Relaxed structures: Fm-3m ZrN(100) on P4/mmm BaNb4O6(001)

8 cells of ZrN(100) on 5 of BaNb4O6(001), with [010] along [120]; the film is strained by +2.1% and +2.1% in the plane and −0.5% along its normal. The learned potential PET-MAD placed the film on the substrate, for up to three pairs of terminations. DFT then relaxed up to 6 Å on each side of the interface, with the rest of the substrate held and the rest of the film rigid, and the same atoms of each slab alone.

The interface (10 Ba, 48 N, 40 Nb, 60 O and 48 Zr atoms), relaxed in r2SCAN+rVV10:
206
Lattice="4.1809 8.3617 0 -8.3617 4.1809 0 0 0 43.2" pbc="T T F"
O -2.095 2.09 7.487
O -6.276 6.27 7.487
O -2.095 6.27 7.487
O 2.086 6.27 7.487
O -2.095 10.451 7.487
Ba -8.36 4.182 7.595
Ba -4.179 4.182 7.595
Ba 0.002 4.182 7.595
Ba -4.179 8.363 7.595
Ba 0.002 8.363 7.595
O -4.181 2.092 9.434
O 0 2.092 9.434
O -6.273 4.18 9.434
O -2.092 4.18 9.434
O 2.088 4.18 9.434
O -4.181 6.273 9.434
O 0 6.273 9.434
O -2.092 8.361 9.434
O 2.088 8.361 9.434
O -4.181 10.454 9.434
Nb -2.09 2.091 9.527
Nb -6.271 6.272 9.527
Nb -2.09 6.272 9.527
Nb 2.091 6.272 9.527
Nb -2.09 10.453 9.527
O -4.181 4.178 11.541
O -0.001 4.178 11.541
O -4.181 8.359 11.541
O -0.001 8.359 11.541
O 4.18 8.359 11.541
Nb -0.002 2.088 11.566
Nb -6.269 4.183 11.567
Nb -2.089 4.183 11.567
Nb 2.092 4.183 11.567
Nb -4.183 6.269 11.566
Nb -0.002 6.269 11.566
Nb -2.089 8.364 11.567
Nb 2.092 8.364 11.567
Nb -4.183 10.45 11.566
Nb -0.002 10.45 11.566
Nb -2.09 2.09 13.581
Nb -6.271 6.271 13.581
Nb -2.09 6.271 13.581
Nb 2.09 6.271 13.581
Nb -2.09 10.452 13.581
O -4.181 2.09 13.673
O 0 2.09 13.673
O -6.271 4.181 13.673
O -2.09 4.181 13.673
O 2.09 4.181 13.673
O -4.181 6.271 13.673
O 0 6.271 13.673
O -2.09 8.362 13.673
O 2.09 8.362 13.673
O -4.181 10.452 13.673
Ba 0 0 15.659
O -2.09 2.09 15.659
Ba -4.181 4.181 15.659
Ba 0 4.181 15.659
O -6.271 6.271 15.659
O -2.09 6.271 15.659
O 2.09 6.271 15.659
Ba -4.181 8.362 15.659
Ba 0 8.362 15.659
O -2.09 10.452 15.659
O -4.18 6.271 17.596
O 2.091 8.362 17.596
Nb -2.088 2.096 17.736
O 0 2.094 17.665
O -6.269 4.178 17.665
O -2.087 4.181 17.664
O 2.086 4.181 17.661
Nb -6.277 6.273 17.736
Nb -2.086 6.27 17.736
O 0 6.267 17.661
Nb 2.089 6.266 17.736
O -2.092 8.365 17.663
O -4.178 10.454 17.664
Nb -2.09 10.452 17.744
O -0.002 10.45 17.664
O -8.347 4.185 19.737
O -4.176 4.166 19.737
Nb -4.182 6.271 19.712
O -4.184 8.377 19.735
O -0.015 8.358 19.734
Nb 2.091 8.362 19.712
Nb -0.005 2.092 19.788
Nb -6.259 4.182 19.765
Nb -2.089 4.184 19.784
O -0.001 4.181 19.78
Nb 0.003 6.27 19.779
Nb -6.273 8.356 19.782
Nb -2.102 8.359 19.763
Nb 0.003 10.44 19.765
Nb -4.181 10.464 19.764
Nb -2.176 2.124 21.749
Nb -6.289 6.193 21.738
O -4.177 6.277 21.696
Nb 2.168 6.252 21.735
Nb -2.056 6.355 21.746
O 2.087 8.364 21.696
O -0.074 2.062 21.885
O -6.053 4.154 21.906
O -2.116 4.26 21.886
O 0.077 6.291 21.879
O -6.249 8.289 21.878
O -2.302 8.386 21.905
O -0.03 10.234 21.903
Nb -2.094 10.449 21.863
O -4.159 10.663 21.908
N -2.093 10.428 24.146
Zr -5.313 4.259 24.173
Zr -3.065 8.233 24.181
Zr 0.102 9.455 24.177
Zr -4.285 11.388 24.178
Zr -0.861 2.016 24.263
N -3.154 3.074 24.286
N -0.001 4.152 24.339
Zr -2.134 5.013 24.257
N -7.297 5.166 24.3
N -4.182 6.24 24.345
Zr 0.861 6.281 24.263
N -1.08 7.304 24.287
Zr -6.231 7.472 24.27
N 2.087 8.334 24.345
N -5.197 9.399 24.301
N -5.229 4.165 26.407
N -3.136 8.317 26.408
N 0.011 9.378 26.404
N -4.199 11.465 26.411
N -1.038 2.054 26.463
Zr -3.146 3.082 26.525
Zr -7.295 5.187 26.528
N -2.098 5.187 26.461
Zr -4.182 6.239 26.523
N 1.036 6.247 26.463
N -6.267 7.293 26.465
Zr -1.07 7.293 26.525
Zr 2.086 8.332 26.523
Zr -5.221 9.4 26.528
Zr -2.09 10.424 26.481
Zr -0.004 4.151 26.573
Zr -1.047 2.06 28.772
N -3.137 3.105 28.772
Zr -5.228 4.15 28.772
N -0.002 4.15 28.772
N -7.318 5.196 28.772
Zr -2.092 5.196 28.772
N -4.183 6.241 28.772
Zr 1.043 6.241 28.772
Zr -6.273 7.286 28.772
N -1.047 7.286 28.772
Zr -3.137 8.331 28.772
N 2.089 8.331 28.772
N -5.228 9.377 28.772
Zr -0.002 9.377 28.772
N -2.092 10.422 28.772
Zr -4.183 11.467 28.772
N -1.047 2.06 31.052
Zr -3.137 3.105 31.052
N -5.228 4.15 31.052
Zr -0.002 4.15 31.052
Zr -7.318 5.196 31.052
N -2.092 5.196 31.052
Zr -4.183 6.241 31.052
N 1.043 6.241 31.052
N -6.273 7.286 31.052
Zr -1.047 7.286 31.052
N -3.137 8.331 31.052
Zr 2.089 8.331 31.052
Zr -5.228 9.377 31.052
N -0.002 9.377 31.052
Zr -2.092 10.422 31.052
N -4.183 11.467 31.052
Zr -1.047 2.06 33.315
N -3.136 3.105 33.349
Zr -5.228 4.15 33.315
N -0.001 4.15 33.349
N -7.317 5.195 33.349
Zr -2.092 5.195 33.315
N -4.181 6.241 33.349
Zr 1.044 6.24 33.315
Zr -6.273 7.286 33.315
N -1.046 7.286 33.349
Zr -3.137 8.331 33.315
N 2.09 8.331 33.349
N -5.227 9.376 33.349
Zr -0.001 9.376 33.315
N -2.091 10.422 33.349
Zr -4.182 11.466 33.315
Zr -3.136 3.106 35.484
Zr 0 4.151 35.484
Zr -7.317 5.197 35.484
Zr -4.181 6.242 35.484
Zr -1.046 7.287 35.484
Zr 2.09 8.332 35.484
Zr -5.227 9.377 35.484
Zr -2.091 10.423 35.484
N -1.043 2.062 35.666
N -5.224 4.152 35.666
N -2.089 5.197 35.666
N 1.047 6.243 35.666
N -6.269 7.288 35.666
N -3.134 8.333 35.666
N 0.002 9.378 35.666
N -4.179 11.469 35.666

The strained slab of Fm-3m ZrN(100) alone (48 N and 48 Zr atoms), relaxed in r2SCAN+rVV10:
96
Lattice="4.1809 8.3617 0 -8.3617 4.1809 0 0 0 25.6" pbc="T T F"
N -3.134 3.109 7.105
N 0.001 4.154 7.105
N -7.315 5.199 7.105
N -4.179 6.244 7.105
N -1.044 7.289 7.105
N 2.092 8.335 7.105
N -5.225 9.381 7.105
N -2.09 10.426 7.105
Zr -1.044 2.063 7.245
Zr -5.225 4.154 7.245
Zr -2.089 5.199 7.245
Zr 1.047 6.245 7.245
Zr -6.27 7.29 7.245
Zr -3.134 8.335 7.245
Zr 0.001 9.38 7.245
Zr -4.179 11.47 7.245
N -1.044 2.064 9.357
Zr -3.135 3.108 9.44
N -5.225 4.154 9.357
Zr 0.003 4.153 9.439
Zr -7.315 5.201 9.44
N -2.089 5.199 9.357
Zr -4.181 6.245 9.44
N 1.047 6.245 9.357
N -6.27 7.29 9.357
Zr -1.044 7.29 9.44
N -3.134 8.335 9.357
Zr 2.091 8.335 9.44
Zr -5.225 9.379 9.44
N 0.001 9.38 9.358
Zr -2.088 10.425 9.44
N -4.179 11.471 9.357
Zr -1.044 2.064 11.66
N -3.134 3.109 11.66
Zr -5.225 4.154 11.66
N 0.001 4.154 11.66
N -7.315 5.199 11.66
Zr -2.089 5.199 11.66
N -4.18 6.244 11.66
Zr 1.046 6.244 11.66
Zr -6.27 7.29 11.66
N -1.044 7.29 11.66
Zr -3.134 8.335 11.66
N 2.092 8.335 11.66
N -5.225 9.38 11.66
Zr 0.001 9.38 11.66
N -2.089 10.425 11.66
Zr -4.18 11.47 11.66
N -1.044 2.064 13.94
Zr -3.134 3.109 13.94
N -5.225 4.154 13.94
Zr 0.001 4.154 13.94
Zr -7.315 5.199 13.94
N -2.089 5.199 13.94
Zr -4.18 6.244 13.94
N 1.046 6.244 13.94
N -6.27 7.29 13.94
Zr -1.044 7.29 13.94
N -3.134 8.335 13.94
Zr 2.092 8.335 13.94
Zr -5.225 9.38 13.94
N 0.001 9.38 13.94
Zr -2.089 10.425 13.94
N -4.18 11.47 13.94
Zr -1.044 2.063 16.203
N -3.133 3.109 16.237
Zr -5.224 4.154 16.203
N 0.002 4.154 16.237
N -7.314 5.199 16.237
Zr -2.089 5.199 16.203
N -4.178 6.244 16.237
Zr 1.047 6.244 16.203
Zr -6.27 7.289 16.203
N -1.043 7.29 16.237
Zr -3.134 8.335 16.203
N 2.093 8.335 16.237
N -5.224 9.38 16.237
Zr 0.002 9.38 16.203
N -2.088 10.425 16.237
Zr -4.179 11.47 16.203
Zr -3.133 3.11 18.372
Zr 0.003 4.155 18.372
Zr -7.314 5.2 18.372
Zr -4.178 6.245 18.372
Zr -1.043 7.291 18.372
Zr 2.093 8.336 18.372
Zr -5.223 9.381 18.372
Zr -2.088 10.426 18.372
N -1.04 2.065 18.554
N -5.221 4.156 18.554
N -2.086 5.201 18.554
N 1.05 6.246 18.554
N -6.266 7.291 18.554
N -3.131 8.337 18.554
N 0.005 9.382 18.554
N -4.176 11.472 18.554

The interface (10 Ba, 48 N, 40 Nb, 60 O and 48 Zr atoms), relaxed in r2SCAN+rVV10:
206
Lattice="4.1809 8.3617 0 -8.3617 4.1809 0 0 0 43.2" pbc="T T F"
O 0 2.088 7.377
O -6.273 4.181 7.374
O -2.092 4.181 7.374
O 2.089 4.181 7.374
O -4.181 6.269 7.377
O 0 6.269 7.377
O -2.092 8.362 7.374
O 2.089 8.362 7.374
O -4.181 10.45 7.377
O 0 10.45 7.377
Nb -2.084 2.096 7.496
Nb -6.265 6.277 7.496
Nb -2.084 6.277 7.496
Nb 2.097 6.277 7.496
Nb -2.084 10.458 7.496
Nb 0.002 2.088 9.43
Nb -6.268 4.172 9.431
Nb -2.087 4.172 9.431
Nb -4.179 6.269 9.43
Nb 0.002 6.269 9.43
Nb -6.268 8.353 9.431
Nb -2.087 8.353 9.431
Nb 2.094 8.353 9.431
Nb -4.179 10.45 9.43
Nb 0.002 10.45 9.43
O -4.178 4.178 9.536
O 0.003 4.178 9.536
O -4.178 8.359 9.536
O 0.003 8.359 9.536
O -4.178 12.54 9.536
Nb -2.089 2.09 11.517
Nb -6.27 6.271 11.517
Nb -2.089 6.271 11.517
Nb 2.092 6.271 11.517
Nb -2.089 10.452 11.517
O 0 2.087 11.588
O -6.27 4.18 11.589
O -2.089 4.18 11.589
O -4.181 6.268 11.588
O 0 6.268 11.588
O -6.27 8.361 11.589
O -2.089 8.361 11.589
O 2.091 8.361 11.589
O -4.181 10.448 11.588
O 0 10.448 11.588
Ba 0 0 13.565
O -2.09 2.09 13.565
Ba -4.181 4.181 13.565
Ba 0 4.181 13.565
O -6.271 6.271 13.565
O -2.09 6.271 13.565
O 2.09 6.271 13.565
Ba -4.181 8.362 13.565
Ba 0 8.362 13.565
O -2.09 10.452 13.565
O -4.181 2.09 15.551
Nb -2.09 2.09 15.643
O 0 2.09 15.551
O -6.271 4.181 15.551
O -2.09 4.181 15.551
O 2.09 4.181 15.551
Nb -6.271 6.271 15.643
O -4.181 6.271 15.551
Nb -2.09 6.271 15.643
O 0 6.271 15.551
Nb 2.09 6.271 15.643
O -2.09 8.362 15.551
O 2.09 8.362 15.551
O -4.181 10.452 15.551
Nb -2.09 10.452 15.643
Nb -0.009 2.094 17.649
Nb -6.275 4.172 17.649
Nb 2.094 4.187 17.649
Nb -4.174 6.267 17.649
Nb 0.004 6.27 17.648
Nb -2.092 8.358 17.648
Nb 2.091 8.367 17.648
Nb -0.005 10.453 17.649
O -0.001 0.001 17.676
O -4.183 4.18 17.676
Nb -2.091 4.18 17.659
O 0.001 4.181 17.675
O -4.18 8.36 17.675
O 0 8.361 17.677
Nb -4.179 10.452 17.659
Nb -2.137 2.115 19.664
Nb -2.045 6.243 19.663
Nb -6.271 6.271 19.672
O 0.034 6.252 19.746
Nb 2.116 6.316 19.663
O -2.109 8.325 19.746
O 2.107 8.396 19.747
Nb -2.118 10.405 19.665
O -0.036 10.469 19.747
O -0.024 2.11 19.773
O -6.292 4.157 19.774
O -2.091 4.179 19.798
O -4.158 6.25 19.773
O -6.251 8.385 19.771
O -4.182 10.452 19.798
Ba -0.003 8.358 21.439
Ba -0.055 0.087 21.488
Ba -4.264 4.129 21.487
Ba 0.091 4.233 21.488
Ba -4.132 8.274 21.487
O -6.27 6.277 21.671
O -2.536 2.122 22.045
O -1.654 6.226 22.042
O 2.126 6.703 22.041
O -2.133 10.002 22.046
Zr -2.886 2.07 24.103
Zr -1.311 6.269 24.102
Zr 2.076 7.045 24.101
Zr -2.087 9.651 24.103
N -0.009 8.348 24.225
N -0.971 0.987 24.326
N -5.19 3.204 24.328
N 0.996 5.129 24.324
N -3.227 7.343 24.326
N -2.099 4.169 24.36
N -4.189 10.436 24.36
N -6.28 6.255 24.507
Zr 0.078 3.099 24.582
Zr -7.304 4.25 24.584
Zr -4.275 5.232 24.584
Zr -5.256 8.259 24.582
N -3.118 2.064 26.495
N -1.079 6.27 26.494
N 2.07 7.276 26.494
Zr -0.007 8.347 26.529
N -2.085 9.418 26.495
N -0.009 3.108 26.647
N -7.312 4.165 26.649
N -4.188 5.224 26.649
N -5.246 8.348 26.647
Zr -1.167 0.959 26.658
Zr -5.161 3.007 26.658
Zr -2.097 4.167 26.651
Zr 0.966 5.325 26.657
Zr -6.28 6.257 26.736
Zr -3.03 7.374 26.658
Zr -4.19 10.436 26.651
N -1.053 1.03 28.892
Zr -3.143 2.075 28.892
N -5.234 3.121 28.892
Zr -0.008 3.121 28.892
Zr -7.324 4.166 28.892
N -2.098 4.166 28.892
Zr -4.189 5.211 28.892
N 1.037 5.211 28.892
N -6.279 6.256 28.892
Zr -1.053 6.256 28.892
N -3.143 7.302 28.892
Zr 2.083 7.302 28.892
Zr -5.234 8.347 28.892
N -0.008 8.347 28.892
Zr -2.098 9.392 28.892
N -4.189 10.437 28.892
Zr -1.053 1.03 31.172
N -3.143 2.075 31.172
Zr -5.234 3.121 31.172
N -0.008 3.121 31.172
N -7.324 4.166 31.172
Zr -2.098 4.166 31.172
N -4.189 5.211 31.172
Zr 1.037 5.211 31.172
Zr -6.279 6.256 31.172
N -1.053 6.256 31.172
Zr -3.143 7.302 31.172
N 2.083 7.302 31.172
N -5.234 8.347 31.172
Zr -0.008 8.347 31.172
N -2.098 9.392 31.172
Zr -4.189 10.437 31.172
Zr -3.143 2.075 33.435
Zr -0.008 3.12 33.435
Zr -7.324 4.165 33.435
Zr -4.188 5.211 33.435
Zr -1.053 6.256 33.435
Zr 2.083 7.301 33.435
Zr -5.234 8.346 33.435
Zr -2.098 9.392 33.435
N -1.052 1.03 33.469
N -5.233 3.121 33.469
N -2.097 4.166 33.469
N 1.039 5.211 33.469
N -6.278 6.256 33.469
N -3.142 7.301 33.469
N -0.007 8.347 33.469
N -4.187 10.437 33.469
Zr -1.052 1.031 35.604
Zr -5.232 3.122 35.604
Zr -2.097 4.167 35.604
Zr 1.039 5.212 35.604
Zr -6.278 6.257 35.604
Zr -3.142 7.303 35.604
Zr -0.006 8.348 35.604
Zr -4.187 10.438 35.604
N -3.14 2.077 35.786
N -0.004 3.122 35.786
N -7.321 4.168 35.786
N -4.185 5.213 35.786
N -1.049 6.258 35.786
N 2.086 7.303 35.786
N -5.23 8.348 35.786
N -2.094 9.394 35.786
